Relaxed point defects in Lu2ZrO5 (Cmcm)

Each is one defect in a periodic cell, named by the atoms that it adds and removes. Nearby atoms may have rearranged, and its site needn't be the most stable one. Unless it was free, the lattice is the bulk crystal's, which may come from another functional.

One interstitial O atom (Lu20O51Zr10), relaxed in r2SCAN with the lattice free:
81
Lattice="0 0.0012 10.7732 -0.0001 -10.9517 -0.0014 10.1426 -16.4275 -0.002" pbc="T T T"
Lu 10.129 -25.86 0.699
Lu 8.097 -20.387 0.7
Lu 6.07 -14.918 0.702
Lu 4.043 -9.435 0.701
Lu 2.011 -3.957 0.702
O 6.07 -19.663 0.9
O 10.123 -19.667 0.902
O 4.046 -14.19 0.895
O 8.095 -14.19 0.895
O 2.018 -8.716 0.904
O 8.091 -22.439 1.283
O 6.07 -16.966 1.278
O 10.12 -16.964 1.283
O 4.049 -11.487 1.284
O 2.02 -6.013 1.284
O 10.129 -24.587 2.694
Zr 8.102 -23.887 2.701
O 8.094 -19.119 2.705
Zr 6.07 -18.407 2.702
Zr 10.125 -18.409 2.702
O 6.07 -13.669 2.708
O 2.011 -13.635 2.695
Zr 4.038 -12.935 2.702
O 4.047 -8.167 2.706
Zr 2.016 -7.457 2.703
O 8.088 -22.446 4.121
O 6.07 -16.97 4.128
O 10.124 -16.968 4.124
O 4.053 -11.494 4.123
O 2.017 -6.017 4.125
O 6.07 -19.662 4.519
O 10.13 -19.672 4.497
O 4.035 -14.181 4.485
O 8.106 -14.181 4.485
O 2.011 -8.721 4.498
Lu 10.125 -25.864 4.704
Lu 8.104 -20.395 4.705
Lu 6.07 -14.91 4.686
Lu 4.037 -9.444 4.707
Lu 2.016 -3.961 4.707
Lu 8.098 -23.457 6.085
Lu 6.07 -18.003 6.074
Lu 10.124 -17.968 6.086
Lu 4.043 -12.506 6.087
Lu 2.017 -7.017 6.088
O 10.129 -24.166 6.281
O 8.108 -18.722 6.279
O 6.07 -13.257 6.293
O 2.011 -13.214 6.282
O 4.032 -7.77 6.281
O 10.128 -26.863 6.67
O 8.094 -21.405 6.671
O 5.318 -15.926 6.671
O 6.823 -15.926 6.671
O 4.046 -10.453 6.672
O 2.013 -4.96 6.673
Zr 10.124 -25.417 8.089
Zr 8.104 -19.952 8.083
O 6.07 -19.239 8.08
O 10.13 -19.238 8.09
Zr 6.07 -14.442 8.128
O 4.027 -13.715 8.11
O 8.114 -13.715 8.11
Zr 4.037 -9.001 8.085
O 2.011 -8.286 8.091
Zr 2.017 -3.513 8.092
O 10.12 -26.859 9.509
O 8.105 -21.387 9.511
O 6.07 -15.916 9.495
O 4.036 -10.436 9.513
O 2.021 -4.956 9.512
O 10.137 -24.159 9.9
O 8.096 -18.69 9.885
O 2.004 -13.207 9.901
O 6.07 -13.218 9.866
O 4.045 -7.739 9.887
Lu 8.113 -23.439 10.09
Lu 6.07 -17.974 10.086
Lu 10.12 -17.964 10.092
Lu 4.028 -12.487 10.091
Lu 2.021 -7.012 10.093
